Relaxed crystal structures

Tb2O2ICl (P4mm), relaxed in optB86b-vdW:
{"group": "P4mm", "cell": {"a": 3.88, "c": 8.164}, "sites": [["Tb", "1a", 0, 0, 0], ["Tb", "1b", 0.5, 0.5, 0.2778], ["O", "2c", 0.5, 0, 0.1413], ["I", "1a", 0, 0, 0.5106], ["Cl", "1b", 0.5, 0.5, 0.8325]]}

AlOCl (Pmmn), relaxed in optB86b-vdW:
{"group": "Pmmn", "origin": 2, "cell": {"a": 3.638, "b": 3.158, "c": 7.819}, "sites": [["Al", "2b", 0.25, 0.75, 0.1063], ["O", "2a", 0.25, 0.25, 0.9501], ["Cl", "2a", 0.25, 0.25, 0.3212]]}

YOCl (R-3m), relaxed in optB86b-vdW:
{"group": "R-3m", "cell": {"a": 3.784, "c": 27.772}, "sites": [["Y", "6c", 0, 0, 0.1151], ["O", "6c", 0, 0, 0.1972], ["Cl", "6c", 0, 0, 0.3861]]}

Ca(OH)Cl (P63mc), relaxed in optB86b-vdW:
{"group": "P6_3mc", "cell": {"a": 3.846, "c": 9.804}, "sites": [["Ca", "2b", "1/3", "2/3", 0], ["Cl", "2b", "1/3", "2/3", 0.3168], ["O", "2a", 0, 0, 0.0682], ["H", "2a", 0, 0, 0.168]]}

Si2O3Cl2 (P321), relaxed in optB86b-vdW:
{"group": "P321", "cell": {"a": 4.97, "c": 7.513}, "sites": [["Si", "2d", "1/3", "2/3", 0.0727], ["Cl", "2d", "1/3", "2/3", 0.3431], ["O", "3e", 0.3922, 0, 0]]}

Si2O3ClF (P3), relaxed in optB86b-vdW:
{"group": "P3", "cell": {"a": 5.029, "c": 6.075}, "sites": [["Si", "1b", "1/3", "2/3", 0.0865], ["Cl", "1b", "1/3", "2/3", 0.42], ["Si", "1c", "2/3", "1/3", 0.9123], ["F", "1c", "2/3", "1/3", 0.6508], ["O", "3d", 0.4005, -0.001, -0.0038]]}

NaClO4 (Cmcm), relaxed in optB86b-vdW:
{"group": "Cmcm", "cell": {"a": 7.058, "b": 6.419, "c": 7.084}, "sites": [["Na", "4c", 0, 0.6597, 0.25], ["Cl", "4c", 0, 0.1602, 0.25], ["O", "8g", 0.1682, 0.026, 0.25], ["O", "8f", 0, 0.2948, 0.0833]]}

Si(BO3)Cl (R3), relaxed in optB86b-vdW:
{"group": "R3", "cell": {"a": 4.72, "c": 16.106}, "sites": [["Si", "3a", 0, 0, 0.034], ["Cl", "3a", 0, 0, 0.1611], ["B", "3a", 0, 0, 0.6684], ["O", "9b", 0.3556, 0.0688, 0.0017]]}

Si(BO3)Cl (R-3), relaxed in optB86b-vdW:
{"group": "R-3", "cell": {"a": 4.7, "c": 31.587}, "sites": [["Si", "6c", 0, 0, 0.0622], ["Cl", "6c", 0, 0, 0.1268], ["B", "6c", 0, 0, 0.7118], ["O", "18f", 0.3554, 0.0652, 0.0453]]}

HSi2O3Cl (P3), relaxed in optB86b-vdW:
{"group": "P3", "cell": {"a": 5.012, "c": 5.842}, "sites": [["Si", "1b", "1/3", "2/3", 0.094], ["Cl", "1b", "1/3", "2/3", 0.4445], ["Si", "1c", "2/3", "1/3", 0.9065], ["H", "1c", "2/3", "1/3", 0.6547], ["O", "3d", 0.3978, 0, 0.0042]]}

HSi2O3Cl (P3), relaxed in r2SCAN+rVV10:
{"group": "P3", "cell": {"a": 5.007, "c": 5.748}, "sites": [["Si", "1b", "1/3", "2/3", 0.094], ["Cl", "1b", "1/3", "2/3", 0.4481], ["Si", "1c", "2/3", "1/3", 0.9063], ["H", "1c", "2/3", "1/3", 0.6524], ["O", "3d", 0.4046, 0.0001, 0.0042]]}

HSi2O3Cl (R3), relaxed in r2SCAN+rVV10:
{"group": "R3", "cell": {"a": 5.052, "c": 15.956}, "sites": [["Si", "3a", 0, 0, 0.6977], ["Cl", "3a", 0, 0, 0.8255], ["Si", "3a", 0, 0, 0.2973], ["H", "3a", 0, 0, 0.2061], ["O", "9b", 0.4127, -0.0003, -0.0007]]}

HSi2O3Cl (R3), relaxed in optB86b-vdW:
{"group": "R3", "cell": {"a": 5.047, "c": 16.365}, "sites": [["Si", "3a", 0, 0, 0.6977], ["Cl", "3a", 0, 0, 0.823], ["Si", "3a", 0, 0, 0.298], ["H", "3a", 0, 0, 0.2083], ["O", "9b", 0.4034, -0.0003, -0.0004]]}

HSi2O3Cl (R3m), relaxed in optB86b-vdW:
{"group": "R3m", "cell": {"a": 5.305, "c": 14.707}, "sites": [["H", "3a", 0, 0, 0], ["Si", "3a", 0, 0, 0.1003], ["Si", "3a", 0, 0, 0.7702], ["O", "9b", 0.1668, 0.8332, 0.8067], ["Cl", "3a", 0, 0, 0.6307]]}

HSi2O3Cl (Cm), relaxed in optB86b-vdW:
{"group": "Cm", "cell": {"a": 8.576, "b": 5.302, "c": 5.882, "beta": 120}, "sites": [["Si", "2a", 0.997, 0, 0.149], ["H", "2a", 0.1497, 0, 0.4188], ["Si", "2a", 0.5915, 0, 0.9503], ["Cl", "2a", 0.5442, 0, 0.5718], ["O", "2a", 0.8072, 0, 0.1529], ["O", "4b", -0.0016, 0.2503, -0.0127]]}

HSi2O3Cl (P1), relaxed in optB86b-vdW:
{"group": "P1", "cell": {"a": 4.913, "b": 5.02, "c": 6.176, "alpha": 112.04, "beta": 115.32, "gamma": 61.73}, "sites": [["Si", "1a", 0.985, 0.005, 0.143], ["H", "1a", 0.1626, 0.1083, 0.3988], ["Si", "1a", 0.5781, 0.6058, 0.9519], ["Cl", "1a", 0.5743, 0.499, 0.5968], ["O", "1a", 0.8521, 0.7541, 0.1306], ["O", "1a", 0.6669, 0.2934, 1.0317], ["O", "1a", 0.2184, 0.8481, 0.9666]]}
